Relaxed crystal structures

KAu(IO3)4 (P1), relaxed in r2SCAN+rVV10:
{"group": "P1", "cell": {"a": 5.57, "b": 7.13, "c": 8.043, "alpha": 105.29, "beta": 92.84, "gamma": 112.07}, "sites": [["K", "1a", 0, 0, 0], ["Au", "1a", 0.2009, 0.9964, 0.4904], ["I", "1a", 0.3029, 0.6781, 0.6962], ["I", "1a", 0.3165, 0.6472, 0.1794], ["I", "1a", 0.6189, 0.343, 0.8572], ["I", "1a", 0.6836, 0.3118, 0.3507], ["O", "1a", 0.0288, 0.3999, 0.1227], ["O", "1a", 0.0539, 0.7566, 0.5897], ["O", "1a", 0.1023, 0.7995, 0.2494], ["O", "1a", 0.1459, 0.6671, 0.8872], ["O", "1a", 0.2745, 0.1991, 0.7283], ["O", "1a", 0.3309, 0.237, 0.3894], ["O", "1a", 0.4565, 0.665, 0.3931], ["O", "1a", 0.4891, 0.3365, 0.0593], ["O", "1a", 0.5614, 0.941, 0.7772], ["O", "1a", 0.6247, 0.599, 0.8615], ["O", "1a", 0.6584, 0.054, 0.2274], ["O", "1a", 0.8211, 0.3186, 0.5634]]}

KIO3 (R3m), relaxed in r2SCAN+rVV10:
{"group": "R3m", "cell": {"a": 6.197, "c": 7.761}, "sites": [["K", "3a", 0, 0, 0.49], ["I", "3a", 0, 0, -0.0081], ["O", "9b", 0.851, 0.149, 0.1043]]}

KAuI2 (C2/m), relaxed in r2SCAN+rVV10:
{"group": "C2/m", "cell": {"a": 9.548, "b": 4.966, "c": 6.844, "beta": 93.18}, "sites": [["K", "2a", 0, 0, 0], ["Au", "2d", 0, 0.5, 0.5], ["I", "4i", 0.6885, 0, 0.2475]]}

KIO3 (Cm), relaxed in r2SCAN+rVV10:
{"group": "Cm", "cell": {"a": 8.765, "b": 12.52, "c": 7.61, "beta": 124.83}, "sites": [["K", "2a", 0, 0, 0], ["K", "2a", 0.4597, 0, 0.017], ["K", "4b", 0.2164, 0.2597, 0.5237], ["I", "2a", 0.469, 0, 0.5371], ["I", "2a", 0.9783, 0, 0.5108], ["I", "4b", 0.2272, 0.2557, 0.0271], ["O", "2a", 0.1255, 0, 0.4141], ["O", "2a", 0.6933, 0, 0.5733], ["O", "4b", 0.0058, 0.3891, 0.7118], ["O", "4b", 0.0842, 0.1098, 0.702], ["O", "4b", 0.2642, 0.3569, 0.2193], ["O", "4b", 0.3428, 0.1436, 0.2099], ["O", "4b", 0.4079, 0.2916, 0.9899]]}

KIO3 (Pna21), relaxed in r2SCAN+rVV10:
{"group": "Pna2_1", "cell": {"a": 6.252, "b": 6.277, "c": 8.779}, "sites": [["K", "4a", 0.0272, 0.0057, 0.25], ["I", "4a", 1.0151, 0.5146, 0.0123], ["O", "4a", 0.9679, 0.575, 0.2121], ["O", "4a", 0.1726, 0.7473, 0.9605], ["O", "4a", 0.2307, 0.3225, 0.0353]]}

KIO3 (Cc), relaxed in r2SCAN+rVV10:
{"group": "Cc", "cell": {"a": 10.793, "b": 6.344, "c": 6.174, "beta": 125.84}, "sites": [["K", "4a", 0.24, 0.755, 0.24], ["I", "4a", -0.0023, 0.2595, -0.0127], ["O", "4a", 0.1983, 0.3268, 0.2293], ["O", "4a", 0.9405, 0.4699, 0.7453], ["O", "4a", 0.0197, 0.049, 0.8118]]}

KIO3 (Pc), relaxed in r2SCAN+rVV10:
{"group": "Pc", "cell": {"a": 8.838, "b": 6.231, "c": 6.219, "beta": 90.07}, "sites": [["K", "2a", 0, 0.2374, 0], ["K", "2a", 0.4994, 0.2397, 0.0414], ["I", "2a", 0.2561, 0.2568, 0.5122], ["I", "2a", 0.7577, 0.2676, 0.5093], ["O", "2a", 0.2131, 0.0806, 0.2867], ["O", "2a", 0.2674, 0.4876, 0.8723], ["O", "2a", 0.4575, 0.1999, 0.5373], ["O", "2a", 0.7113, 0.4919, 0.8574], ["O", "2a", 0.7721, 0.0782, 0.2869], ["O", "2a", 0.9583, 0.3154, 0.555]]}

KI5O13 (P1), relaxed in r2SCAN+rVV10:
{"group": "P1", "cell": {"a": 5.703, "b": 7.476, "c": 8.162, "alpha": 106.44, "beta": 91.58, "gamma": 113.5}, "sites": [["K", "1a", 0, 0, 0], ["I", "1a", 0.2016, 0.9754, 0.4823], ["I", "1a", 0.3008, 0.6724, 0.6985], ["I", "1a", 0.3051, 0.6207, 0.1643], ["I", "1a", 0.6245, 0.363, 0.8572], ["I", "1a", 0.6724, 0.3127, 0.3432], ["O", "1a", 0.8959, -0.0263, 0.4673], ["O", "1a", 0.0177, 0.3833, 0.0883], ["O", "1a", 0.0594, 0.7492, 0.5994], ["O", "1a", 0.0962, 0.77, 0.237], ["O", "1a", 0.1458, 0.6635, 0.8887], ["O", "1a", 0.2892, 0.2051, 0.7329], ["O", "1a", 0.32, 0.2209, 0.366], ["O", "1a", 0.3932, 0.6223, 0.3784], ["O", "1a", 0.5029, 0.3659, 0.0629], ["O", "1a", 0.5531, 0.9284, 0.7746], ["O", "1a", 0.6246, 0.6041, 0.8561], ["O", "1a", 0.6471, 0.0667, 0.2149], ["O", "1a", 0.7808, 0.3274, 0.5612]]}

KI5O13 (C2), relaxed in PBEsol:
{"group": "C2", "cell": {"a": 13.6, "b": 5.745, "c": 8.132, "beta": 106.45}, "sites": [["K", "2a", 0, 0, 0], ["I", "2b", 0, 0.2268, 0.5], ["I", "4c", 0.8354, 0.4773, 0.7041], ["I", "4c", 0.8128, 0.4918, 0.1803], ["O", "2b", 0, 0.9219, 0.5], ["O", "4c", 0.6948, 0.3216, 0.1329], ["O", "4c", 0.8801, 0.1995, 0.6173], ["O", "4c", 0.8931, 0.2169, 0.2521], ["O", "4c", 0.8185, 0.315, 0.8931], ["O", "4c", 0.828, 0.5996, 0.3969], ["O", "4c", 0.9621, 0.5933, 0.7883]]}

KI5O13 (C2), relaxed in PBEsol:
{"group": "C2", "cell": {"a": 13.678, "b": 6.138, "c": 7.78, "beta": 105.75}, "sites": [["K", "2a", 0, 0, 0], ["I", "2b", 0, 0.2483, 0.5], ["I", "4c", 0.1859, 0.4775, 0.8565], ["I", "4c", 0.1624, 0.5294, 0.3425], ["O", "2b", 0, 0.9628, 0.5], ["O", "4c", 0.1049, 0.2331, 0.7543], ["O", "4c", 0.1241, 0.2373, 0.3812], ["O", "4c", 0.2006, 0.3549, 0.0806], ["O", "4c", 0.3039, 0.3681, 0.8309], ["O", "4c", 0.0388, 0.6111, 0.2112], ["O", "4c", 0.1537, 0.6202, 0.5662]]}

KI5O13 (C2), relaxed in r2SCAN+rVV10:
{"group": "C2", "cell": {"a": 14.385, "b": 5.023, "c": 8.831, "beta": 111.55}, "sites": [["K", "2a", 0, 0, 0], ["I", "2b", 0, 0.1516, 0.5], ["I", "4c", 0.189, 0.4509, 0.8292], ["I", "4c", 0.1516, 0.4492, 0.3271], ["O", "2b", 0, 0.8049, 0.5], ["O", "4c", 0.1216, 0.1387, 0.7227], ["O", "4c", 0.1004, 0.1274, 0.3781], ["O", "4c", 0.1991, 0.3235, 0.0264], ["O", "4c", 0.3079, 0.3562, 0.8233], ["O", "4c", 0.0292, 0.5648, 0.2013], ["O", "4c", 0.181, 0.6046, 0.5228]]}
